Relaxed structures from a DFT study of these cases:
- Cu on Ga's site with added H near the interface of amorphous Al2O3 on amorphous InGaZnO4
- Cu on Ga's site near the interface of amorphous Al2O3 on amorphous InGaZnO4

They can include metastable forms and reference structures, such as a clean host or a free molecule. Learned potentials proposed many of the starting structures, and made any amorphous part.

A periodic cell (Al52CuGa19HIn20O158Zn20, charge +4, net moment 1 μB), relaxed in r2SCAN:
271
Lattice="11 0 0 0 11 0 0 0 25.6374" pbc="T T T"
Ga 8.334 3.706 0.096
O 7.616 9.441 0.175
O 0.294 9.881 0.264
In 2.652 3.986 0.527
Zn 3.512 0.547 0.719
O 5.795 7.164 0.708
Zn 6.867 0.067 0.848
In 9.441 9.058 1.034
Ga 5.747 5.278 1.106
In 3.653 7.528 1.099
O 5.813 3.195 1.179
O 9.046 5.201 1.173
In 0.05 6.133 1.206
O 1.452 7.713 1.156
O 3.899 5.397 1.379
Zn 0.139 2.875 1.595
O 9.178 3.006 1.62
O 3.35 9.818 1.632
O 0.279 0.961 1.7
O 2.994 2.2 1.669
Zn 1.477 9.62 1.863
O 0.987 4.466 2.206
O 5.756 0.276 2.438
O 8.725 10.605 2.413
O 9.64 7.505 2.516
Ga 5.821 2.124 2.6
O 6.431 5.535 2.894
Zn 8.449 5.837 3.028
Ga 10.306 0.274 3.082
O 4.31 7.713 3.118
Ga 2.837 2.042 3.482
O 0.355 9.722 3.481
Zn 8.901 2.908 3.564
In 4.245 9.891 3.551
O 7.244 2.066 3.747
O 1.026 6.708 3.691
O 4.601 2.695 3.901
Zn 4.965 4.722 3.96
Ga 1.337 4.877 4.004
Ga 10.712 7.969 3.972
In 7.34 10.923 4.143
O 2.882 0.383 4.219
Zn 2.848 7.127 4.242
O 9.392 4.579 4.3
In 6.027 7.334 4.316
O 1.634 3.024 4.422
O 10.117 1.481 4.46
O 3.198 5.209 4.603
O 5.994 9.397 4.55
O 7.931 6.901 5
Zn 1.542 10.198 5.023
O 2.888 8.831 5.129
O 8.767 10.089 5.448
Ga 5.64 2.47 5.541
O 6.148 4.254 5.538
Zn 0.118 3.001 5.691
O 10.64 8.146 5.773
O 6.528 0.946 5.903
O 0.839 4.951 5.933
In 8.281 4.999 5.985
O 5.034 6.84 6.14
In 9.754 0.591 6.444
In 2.76 4.121 6.44
O 4.081 2.401 6.626
In 8.646 8.268 6.566
O 0.811 10.788 6.735
Zn 0.248 6.564 6.759
In 3.816 8.296 6.917
O 9.686 2.68 7.012
Zn 2.675 0.958 7.071
O 1.471 2.59 7.24
Zn 5.632 5.397 7.329
O 4.111 10.414 7.299
O 9.366 6.335 7.422
In 6.293 10.832 7.601
O 1.682 7.691 7.667
O 7.385 4.439 7.794
O 7.016 8.852 7.762
Ga 0.779 9.321 7.883
O 8.368 0.453 8.056
O 3.97 4.555 8.147
In 8.021 2.565 8.47
O 6.009 1.855 8.623
Ga 4.347 2.69 8.574
O 10.075 9.081 8.601
In 0.171 3.082 8.808
Zn 8.459 5.528 9.031
O 4.134 8.321 9.017
O 3.272 1.162 9.114
O 5.895 6.113 9.245
Ga 3.836 10.232 9.196
O 1.912 9.786 9.365
O 10.875 1.142 9.51
Zn 2.216 7.717 9.638
In 6.245 8.142 9.562
O 9.371 3.831 9.665
O 5.645 10.341 9.863
In 9.273 10.943 9.873
Zn 1.571 0.569 10.063
O 1.606 3.881 10.109
Ga 4.53 5.259 10.111
Ga 9.881 7.948 10.094
O 8.242 7.087 10.207
O 4.48 3.396 10.402
Zn 6.043 1.268 10.519
O 7.988 1.508 10.524
O 0.442 7.125 10.611
O 3.11 6.389 10.759
Ga 2.865 2.947 11.243
O 9.492 9.423 11.233
In 1.317 5.367 11.588
O 2.193 1.312 11.702
In 8.998 2.883 11.67
Cu 4.322 7.472 11.784
O 3.511 9.21 11.768
O 5.289 5.931 11.935
Zn 7.453 6.342 11.942
H 0.439 7.863 12.115
O 5.882 8.359 12.071
O 5.165 1.185 12.204
Zn 5.145 10.283 12.285
O 10.863 3.388 12.354
O 8.101 4.623 12.388
O 2.777 4.161 12.601
O 10.169 1.157 12.745
O 0.302 8.266 13.022
Ga 9.543 9.014 13.023
Ga 1.008 1.175 13.075
O 8.209 7.742 13.251
Ga 2.464 9.151 13.284
Zn 4.314 4.88 13.414
O 0.423 5.523 13.476
Ga 5.894 2.016 13.633
O 7.759 2.186 13.62
O 2.596 7.317 13.562
O 5.844 3.83 13.932
Ga 6.62 8.413 13.87
O 1.56 10.624 13.911
Al 7.703 4.067 14.022
Al 0.061 3.912 14.126
O 6.289 10.201 14.061
O 0.992 2.406 14.377
Al 0.852 6.967 14.363
O 9.535 10.042 14.516
In 9.289 1.197 14.807
O 9.394 3.679 14.836
O 7.461 5.587 14.994
O 3.272 9.23 15.074
O 5.327 1.466 15.341
O 4.099 5.738 15.268
O 10.309 7.299 15.283
O 5.763 7.599 15.293
Al 3.49 7.466 15.38
Al 2.053 10.384 15.692
Al 6.2 10.949 15.67
Al 5.816 5.759 15.821
Al 8.793 6.497 15.815
O 1.863 6.717 15.812
O 3.071 3.427 15.868
Al 9.919 8.968 15.893
O 0.637 4.246 15.956
Al 1.434 2.494 16.111
Al 2.358 5.025 16.128
O 7.836 0.407 16.209
O 2.292 0.977 16.301
O 8.303 8.21 16.287
O 0.519 9.634 16.329
Al 4.629 2.793 16.383
O 10.565 1.909 16.569
Al 9.846 3.636 16.686
O 5.781 4.14 16.714
O 5.613 9.734 16.817
Al 6.652 8.221 16.947
O 9.013 5.243 17.068
O 8.135 2.895 17.286
O 3.899 7.635 17.276
O 6.653 6.392 17.403
Al 7.336 4.452 17.554
O 2.747 10.096 17.654
Al 7.931 1.223 17.786
Al 4.237 9.273 17.828
O 4.339 1.939 17.884
O 2.338 5.216 17.907
Al 2.677 1.041 18.128
O 1.578 2.579 18.064
Al 0.963 9.546 18.06
Al 2.707 6.864 18.347
O 10.422 3.659 18.511
O 1.28 7.854 18.493
Al 10.921 1.795 18.587
O 10.182 9.113 18.577
O 6.536 0.559 18.666
O 6.881 8.512 18.724
O 0.918 0.186 18.801
O 9.348 0.867 18.783
Al 1.204 4.23 18.861
Al 7.259 6.775 19.153
O 7.513 4.759 19.31
Al 10.678 7.477 19.325
Al 5.151 1.538 19.423
Al 9.43 4.96 19.446
O 9.014 6.766 19.389
O 4.622 9.347 19.616
O 0.199 5.712 19.706
Al 9.498 10.338 19.655
O 3.41 0.899 19.849
Al 6.448 9.973 19.787
O 3.527 6.721 19.9
O 0.509 1.92 20.406
O 5.971 2.836 20.445
O 2.086 4.092 20.418
O 6.01 6.404 20.373
O 8.036 10.21 20.561
Al 1.044 0.201 20.683
Al 4.88 7.763 20.734
Al 6.14 4.647 20.8
O 5.613 0.367 20.905
O 2.197 9.818 20.885
Al 3.86 10.531 20.945
O 0.16 8.023 20.971
O 9.649 4.332 21.072
Al 2.985 5.494 21.051
O 10.53 10.33 21.058
Al 1.428 2.861 21.536
O 6.222 8.79 21.462
O 4.404 4.621 21.707
Al 0.083 5.473 21.675
Al 6.522 1.697 21.776
Al 1.778 8.274 21.834
O 1.694 6.388 21.904
O 3.658 8.134 22.038
Al 7.64 9.542 22.146
O 8.197 2.128 22.331
O 7.156 4.742 22.322
Al 8.715 3.869 22.439
O 1.023 0.532 22.51
O 2.821 2.36 22.53
O 0.636 3.964 22.634
O 9.992 6.16 22.826
O 3.927 10.864 22.792
Al 10.669 10.225 22.865
Al 4.187 3.372 22.958
O 9.13 9.072 22.969
O 5.624 2.338 23.168
O 7.066 10.984 23.166
Al 2.513 0.783 23.334
O 0.878 8.931 23.325
Al 6.653 5.718 23.721
O 5.105 6.404 23.691
Al 9.39 7.458 23.713
Al 4.199 7.848 23.671
Al 8.387 1.14 23.829
Al 5.364 10.755 23.825
O 9.342 3.821 24.139
O 9.961 0.396 24.167
O 7.685 7.111 24.176
Al 0.136 3.936 24.3
O 5.397 9.056 24.287
O 4.101 3.464 24.72
O 2.872 7.985 24.783
O 2.134 0.499 24.986
Al 1.096 8.377 25.041
Al 5.714 2.579 25.073
O 6.74 4.593 25.127
O 7.557 1.923 25.204
O 1.053 5.102 25.242
O 10.324 7.608 25.237
Al 6.626 8.14 25.186
O 5.224 0.754 25.299
O 0.481 2.52 25.279
Al 0.401 0.71 25.477

A periodic cell (Al52CuGa19HIn20O158Zn20, net moment 1 μB), relaxed in r2SCAN:
271
Lattice="11 0 0 0 11 0 0 0 25.6374" pbc="T T T"
O 7.582 9.475 0.222
O 0.287 9.912 0.248
Ga 8.303 3.739 0.311
In 2.575 3.937 0.497
Zn 6.94 0.243 0.671
Zn 3.56 0.525 0.677
O 5.715 7.184 0.668
Ga 5.699 5.293 1.075
O 8.973 5.316 1.09
In 3.581 7.501 1.082
O 1.393 7.708 1.132
In 9.416 9.077 1.06
O 5.856 3.216 1.176
In 10.952 6.133 1.163
O 3.845 5.373 1.317
O 3.085 2.187 1.639
O 9.081 2.65 1.613
Zn 10.985 2.884 1.644
O 3.348 9.802 1.598
O 0.411 0.962 1.749
Zn 1.472 9.623 1.85
O 0.929 4.463 2.178
O 5.829 0.27 2.341
O 9.645 7.521 2.54
O 8.806 10.576 2.481
Ga 5.804 2.097 2.571
O 6.396 5.537 2.867
Zn 8.449 5.788 2.95
Ga 10.38 0.283 3.098
O 4.288 7.679 3.093
Ga 2.837 1.998 3.433
Zn 8.853 2.848 3.516
O 0.404 9.702 3.504
In 4.274 9.858 3.497
O 1.062 6.701 3.719
O 7.158 2.068 3.836
O 4.591 2.656 3.884
Zn 4.978 4.669 3.961
Ga 1.332 4.855 3.973
Ga 10.732 7.953 3.983
In 7.391 10.896 4.146
O 2.899 0.335 4.166
O 1.618 2.981 4.348
O 9.35 4.531 4.252
Zn 2.888 7.093 4.304
In 6.037 7.302 4.285
O 6.039 9.362 4.44
O 10.098 1.433 4.503
O 3.197 5.152 4.568
O 7.918 6.875 5.032
Zn 1.599 10.146 5.046
O 2.969 8.812 5.152
Ga 5.711 2.387 5.493
O 6.154 4.204 5.525
O 8.76 10.037 5.519
Zn 0.113 2.914 5.646
O 10.646 8.093 5.782
O 6.549 0.842 5.937
O 0.838 4.877 5.902
In 8.287 4.963 5.966
O 5.012 6.801 6.087
In 2.775 4.015 6.383
In 9.783 0.505 6.527
O 4.12 2.294 6.57
In 8.659 8.215 6.641
Zn 0.282 6.507 6.746
O 0.842 10.703 6.75
O 9.707 2.603 7.019
In 3.87 8.254 6.973
Zn 2.721 0.878 7.072
O 1.479 2.488 7.163
Zn 5.64 5.349 7.287
O 4.137 10.35 7.345
O 9.398 6.261 7.395
O 1.75 7.629 7.633
In 6.336 10.775 7.682
O 7.418 4.376 7.777
O 7 8.771 7.84
Ga 0.818 9.238 7.922
O 3.999 4.468 8.039
O 8.409 0.377 8.158
In 8.07 2.518 8.515
Ga 4.387 2.645 8.517
O 6.054 1.818 8.614
O 10.1 8.992 8.589
In 0.207 3.057 8.759
Zn 8.484 5.492 9.016
O 3.289 1.13 9.1
O 5.904 6.111 9.128
O 4.13 8.289 9.107
Ga 3.838 10.191 9.256
O 1.917 9.748 9.38
O 10.854 1.119 9.481
O 9.421 3.802 9.642
Zn 2.283 7.49 9.621
In 6.24 8.1 9.714
O 5.656 10.355 9.874
Zn 1.558 0.56 9.992
O 1.684 3.809 9.988
In 9.296 10.919 10.029
Ga 9.985 7.865 10.115
Ga 4.685 5.202 10.159
O 8.308 7.041 10.211
O 4.549 3.318 10.338
O 0.486 6.884 10.367
Zn 6.06 1.306 10.546
O 8.023 1.525 10.582
O 3.167 6.181 10.753
Ga 2.897 2.955 11.164
O 9.722 9.339 11.272
In 1.245 5.265 11.576
O 2.141 1.345 11.656
In 9.21 2.836 11.711
O 5.612 5.701 11.803
Zn 7.602 6.24 11.942
O 3.299 10.022 11.894
H 2.989 10.967 11.905
Cu 4.384 7.134 12.02
O 5.88 8.404 12.033
O 5.25 1.198 12.257
O 0.01 3.601 12.267
O 8.211 4.522 12.421
Zn 5.223 10.259 12.358
O 2.86 4.116 12.562
O 10.09 1.024 12.71
Ga 0.89 1.304 13.016
Ga 9.794 8.946 13.082
O 8.338 7.717 13.213
Zn 4.435 4.794 13.317
Ga 2.296 9.212 13.319
O 3.219 7.599 13.382
O 0.546 8.325 13.363
O 0.594 5.618 13.583
Ga 5.975 2.005 13.696
O 7.824 2.17 13.783
Ga 6.728 8.397 13.785
O 1.482 10.801 13.933
O 5.92 3.813 14.003
Al 0.081 4.007 14.061
Al 7.783 4.053 14.061
O 6.354 10.178 14.078
O 0.974 2.502 14.352
Al 0.669 7.013 14.563
O 9.488 9.935 14.583
In 9.338 1.054 14.788
O 9.456 3.835 14.849
O 7.467 5.592 15.02
O 3.133 9.308 15.133
O 4.137 5.737 15.195
Al 3.648 7.567 15.232
O 5.748 7.623 15.226
O 5.349 1.443 15.385
O 10.24 7.251 15.56
O 2.001 6.809 15.654
Al 1.939 10.481 15.658
Al 6.228 10.926 15.677
O 3.096 3.428 15.815
Al 5.815 5.722 15.794
O 0.693 4.296 16.046
Al 2.474 5.085 16.026
Al 8.685 6.49 15.995
Al 9.848 8.979 16.042
Al 1.429 2.552 16.085
O 7.863 0.315 16.241
O 2.266 1.03 16.325
Al 4.61 2.768 16.401
O 8.21 8.23 16.351
O 0.466 9.697 16.382
O 10.537 1.893 16.481
Al 9.814 3.59 16.664
O 5.732 4.135 16.745
O 5.56 9.756 16.798
Al 6.534 8.218 16.938
O 8.062 2.843 17.23
O 8.937 5.175 17.18
O 3.965 7.677 17.264
O 6.634 6.392 17.371
Al 7.27 4.373 17.599
O 2.736 10.191 17.723
Al 7.908 1.185 17.779
O 2.526 5.249 17.808
Al 4.193 9.323 17.821
O 4.307 1.964 17.931
O 1.55 2.614 18.06
Al 0.992 9.607 18.093
Al 2.646 1.08 18.154
Al 2.75 6.901 18.318
O 10.323 3.539 18.486
O 6.494 0.556 18.643
Al 10.892 1.817 18.64
Al 1.173 4.34 18.62
O 1.382 7.964 18.553
O 10.198 9.117 18.579
O 6.767 8.511 18.715
O 0.872 0.235 18.836
O 9.325 0.849 18.772
O 0.129 5.77 18.89
Al 7.215 6.796 19.148
Al 9.467 5.064 19.209
O 7.473 4.759 19.322
O 8.952 6.847 19.341
Al 10.702 7.459 19.278
Al 5.13 1.536 19.469
O 4.562 9.36 19.62
Al 9.483 10.329 19.661
Al 6.389 9.986 19.78
O 3.344 0.92 19.895
O 3.471 6.755 19.933
O 1.895 4.266 20.33
O 5.96 6.405 20.355
O 0.453 1.943 20.451
O 6.001 2.818 20.457
O 7.995 10.194 20.513
Al 0.976 0.224 20.724
Al 4.852 7.783 20.733
Al 6.166 4.639 20.783
O 5.573 0.368 20.876
O 9.782 4.717 20.94
O 2.073 9.779 20.851
Al 3.766 10.495 20.937
O 0.117 7.494 21.007
Al 2.963 5.495 21.053
O 10.446 10.394 21.093
Al 1.316 3.025 21.468
O 6.202 8.793 21.462
O 4.388 4.589 21.636
Al 6.604 1.669 21.818
Al 0.066 5.797 21.812
Al 1.673 8.189 21.773
O 3.621 8.245 22.008
Al 7.596 9.625 22.135
O 8.274 2.345 22.249
O 1.837 6.293 22.155
O 7.199 4.862 22.3
Al 8.883 4.2 22.387
O 1.006 0.485 22.54
O 2.703 2.47 22.497
O 0.453 3.991 22.638
O 3.874 10.941 22.757
Al 4.152 3.384 22.916
Al 10.616 10.252 22.877
O 6.992 0.109 23.011
O 9.064 9.083 22.992
O 5.62 2.412 23.127
O 9.794 5.948 23.089
Al 2.479 0.867 23.308
O 0.775 8.869 23.28
O 5.033 6.437 23.623
Al 4.151 7.906 23.635
Al 6.588 5.757 23.712
Al 5.354 10.826 23.739
Al 9.283 7.468 23.764
Al 8.712 1.723 23.869
O 10.005 0.533 24.195
O 9.324 3.542 24.204
O 7.587 7.163 24.199
Al 0.11 3.936 24.331
O 5.365 9.122 24.255
O 4.064 3.477 24.687
O 2.836 8.046 24.771
O 2.156 0.536 24.969
Al 5.719 2.646 25.02
Al 1.052 8.395 25.015
O 6.698 4.601 25.097
O 5.203 0.81 25.226
O 7.51 1.953 25.179
O 1.004 5.15 25.216
O 10.271 7.665 25.232
Al 6.562 8.217 25.206
O 0.592 2.577 25.35
Al 0.452 0.743 25.51

A periodic cell (Al52CuGa19HIn20O158Zn20, net moment 1 μB), relaxed in r2SCAN:
271
Lattice="11 0 0 0 11 0 0 0 25.6374" pbc="T T T"
O 7.587 9.486 0.21
O 0.293 9.923 0.241
Ga 8.307 3.755 0.31
In 2.579 3.946 0.485
Zn 6.957 0.255 0.683
Zn 3.569 0.534 0.676
O 5.72 7.189 0.661
In 9.421 9.095 1.047
Ga 5.698 5.299 1.075
O 8.974 5.33 1.095
In 3.585 7.512 1.074
O 1.398 7.723 1.126
O 5.857 3.225 1.173
In 10.953 6.15 1.166
O 3.844 5.385 1.302
O 3.085 2.199 1.63
O 9.083 2.662 1.608
Zn 10.985 2.893 1.639
O 3.348 9.806 1.585
O 0.41 0.973 1.744
Zn 1.472 9.639 1.853
O 0.925 4.472 2.171
O 5.816 0.283 2.335
O 9.631 7.544 2.527
O 8.792 10.603 2.457
Ga 5.792 2.112 2.572
O 6.385 5.546 2.868
Zn 8.436 5.814 2.953
Ga 10.366 0.302 3.089
O 4.279 7.691 3.088
Ga 2.822 2.011 3.423
Zn 8.832 2.873 3.505
O 0.39 9.723 3.498
In 4.26 9.871 3.489
O 1.036 6.72 3.688
O 7.15 2.074 3.827
O 4.575 2.67 3.881
Zn 4.97 4.682 3.968
Ga 1.321 4.877 3.958
Ga 10.714 7.977 3.972
O 2.873 0.34 4.13
In 7.366 10.911 4.128
O 9.324 4.544 4.264
Zn 2.855 7.117 4.275
In 6.004 7.312 4.303
O 1.618 3.003 4.35
O 6.02 9.375 4.44
O 10.089 1.458 4.493
O 3.184 5.184 4.544
O 7.898 6.892 5.01
O 2.943 8.824 5.139
Zn 1.585 10.175 5.053
Ga 5.666 2.402 5.507
O 6.135 4.209 5.534
O 8.745 10.059 5.485
Zn 0.067 2.96 5.622
O 10.619 8.106 5.767
O 6.503 0.85 5.923
O 0.812 4.905 5.876
In 8.234 4.988 5.964
O 5.016 6.825 6.129
In 2.744 4.011 6.338
In 9.75 0.529 6.504
O 4.086 2.297 6.574
In 8.632 8.239 6.607
Zn 0.26 6.53 6.744
O 0.804 10.723 6.748
O 9.665 2.627 7.013
In 3.813 8.262 6.972
Zn 2.686 0.909 7.123
O 1.432 2.498 7.137
Zn 5.588 5.385 7.374
O 9.373 6.29 7.388
O 4.056 10.366 7.359
O 1.703 7.673 7.647
In 6.272 10.808 7.669
O 7.38 4.439 7.799
O 6.989 8.805 7.82
Ga 0.788 9.285 7.945
O 3.92 4.501 7.983
O 8.36 0.429 8.125
In 8.021 2.561 8.509
Ga 4.346 2.731 8.537
O 6.009 1.897 8.624
O 10.04 9.07 8.564
In 0.161 2.988 8.732
Zn 8.511 5.498 9.018
O 3.258 1.197 9.131
O 4.107 8.282 9.094
O 5.839 6.115 9.249
Ga 3.797 10.187 9.278
O 1.887 9.755 9.421
O 10.888 1.065 9.489
O 9.41 3.799 9.652
Zn 2.262 7.519 9.651
In 6.238 8.14 9.686
O 5.619 10.41 9.789
O 1.565 3.809 10.016
In 9.27 10.927 9.969
Zn 1.585 0.54 10.128
Ga 9.865 7.931 10.063
O 0.348 6.927 10.245
O 8.251 7.038 10.198
Ga 4.608 5.357 10.347
O 4.48 3.456 10.363
Zn 6.026 1.287 10.519
O 7.994 1.509 10.57
O 2.95 6.118 10.77
Ga 2.84 2.997 11.127
O 9.671 9.367 11.259
In 0.818 5.28 11.394
O 2.172 1.414 11.708
In 9.115 2.793 11.757
O 3.491 9.427 11.848
O 6.128 8.562 11.873
H 2.962 5.115 12.029
O 5.422 5.974 12.019
Zn 7.51 6.295 11.956
Cu 4.407 7.671 12.105
O 5.229 1.246 12.237
O 10.892 3.618 12.264
O 8.122 4.553 12.387
Zn 5.115 10.338 12.383
O 2.939 4.259 12.549
O 10.123 1.021 12.746
Ga 0.937 1.23 13.047
Ga 9.81 8.931 13.056
O 8.366 7.699 13.243
O 0.56 8.295 13.305
Ga 2.339 9.112 13.278
Zn 4.512 4.989 13.489
O 0.616 5.592 13.512
O 3.144 7.334 13.488
Ga 5.97 2.026 13.678
O 7.833 2.185 13.73
Ga 6.757 8.441 13.74
O 1.553 10.73 13.904
O 5.923 3.819 14.024
Al 0.089 4 14.052
Al 7.777 4.08 14.054
O 6.318 10.199 14.059
O 1.047 2.527 14.294
Al 0.745 6.979 14.502
O 9.514 9.919 14.563
In 9.332 1.039 14.775
O 9.46 3.845 14.829
O 7.486 5.586 15.045
O 3.18 9.254 15.091
O 5.808 7.63 15.212
O 4.173 5.728 15.336
Al 3.639 7.52 15.286
O 5.36 1.458 15.372
O 10.29 7.22 15.489
Al 1.996 10.435 15.64
O 1.983 6.766 15.711
Al 6.216 10.932 15.665
O 3.114 3.421 15.812
Al 5.865 5.755 15.869
O 0.7 4.278 16.018
Al 8.747 6.473 15.964
Al 9.91 8.939 15.989
Al 1.445 2.53 16.051
Al 2.474 5.061 16.073
O 7.858 0.317 16.214
O 2.277 1.006 16.292
O 10.561 1.888 16.426
Al 4.64 2.783 16.401
O 8.288 8.208 16.364
O 0.509 9.661 16.365
Al 9.844 3.584 16.647
O 5.776 4.132 16.776
O 5.584 9.749 16.795
Al 6.607 8.241 16.928
O 8.105 2.825 17.217
O 8.968 5.17 17.175
O 3.967 7.665 17.27
O 6.655 6.421 17.397
Al 7.319 4.347 17.611
O 2.766 10.173 17.686
Al 7.932 1.169 17.763
O 2.541 5.22 17.843
Al 4.223 9.305 17.824
O 4.325 1.954 17.915
O 1.566 2.599 18.038
Al 2.665 1.065 18.129
Al 1.014 9.592 18.085
Al 2.763 6.883 18.331
O 10.35 3.526 18.477
O 6.517 0.557 18.636
Al 10.921 1.805 18.638
Al 1.187 4.316 18.647
O 1.408 7.956 18.565
O 10.236 9.11 18.596
O 9.357 0.83 18.744
O 6.82 8.536 18.71
O 0.908 0.226 18.82
O 0.152 5.758 18.9
Al 7.245 6.813 19.148
Al 9.489 5.059 19.215
O 7.51 4.747 19.325
Al 10.728 7.454 19.287
O 8.979 6.843 19.35
Al 5.146 1.532 19.459
O 4.588 9.349 19.616
Al 9.503 10.32 19.659
Al 6.414 9.99 19.782
O 3.366 0.905 19.874
O 3.494 6.744 19.94
O 1.911 4.251 20.346
O 5.988 6.406 20.345
O 0.476 1.937 20.439
O 6.017 2.816 20.448
O 8.016 10.216 20.52
Al 1.002 0.217 20.714
Al 4.874 7.776 20.736
Al 6.188 4.638 20.777
O 2.095 9.774 20.846
O 5.589 0.366 20.868
O 9.807 4.707 20.944
Al 3.788 10.489 20.933
O 0.138 7.488 21.015
Al 2.982 5.486 21.059
O 10.47 10.396 21.087
Al 1.327 3.01 21.48
O 6.229 8.792 21.454
O 4.412 4.586 21.631
Al 6.619 1.669 21.814
Al 0.087 5.791 21.819
Al 1.692 8.188 21.776
O 3.641 8.25 22.003
Al 7.614 9.631 22.137
O 8.288 2.347 22.247
O 1.859 6.289 22.16
O 7.216 4.865 22.297
Al 8.896 4.2 22.387
O 1.027 0.494 22.529
O 2.725 2.466 22.494
O 0.469 3.986 22.644
O 3.893 10.941 22.752
Al 4.171 3.384 22.912
Al 10.634 10.26 22.871
O 7.004 0.113 23.009
O 9.083 9.088 22.988
O 5.636 2.412 23.123
O 9.809 5.948 23.089
Al 2.498 0.866 23.306
O 0.794 8.879 23.276
O 5.047 6.44 23.608
Al 4.164 7.909 23.633
Al 6.601 5.761 23.708
Al 5.369 10.83 23.742
Al 9.296 7.471 23.759
Al 8.72 1.728 23.87
O 10.02 0.542 24.186
O 9.33 3.548 24.203
O 7.599 7.168 24.194
O 5.376 9.124 24.249
Al 0.114 3.946 24.334
O 4.076 3.483 24.68
O 2.845 8.048 24.762
O 2.166 0.542 24.965
Al 5.728 2.65 25.018
Al 1.062 8.405 25.013
O 6.707 4.607 25.094
O 5.211 0.817 25.224
O 7.519 1.957 25.178
O 1.005 5.163 25.215
O 10.282 7.675 25.226
Al 6.573 8.222 25.202
O 0.602 2.587 25.348
Al 0.462 0.752 25.507
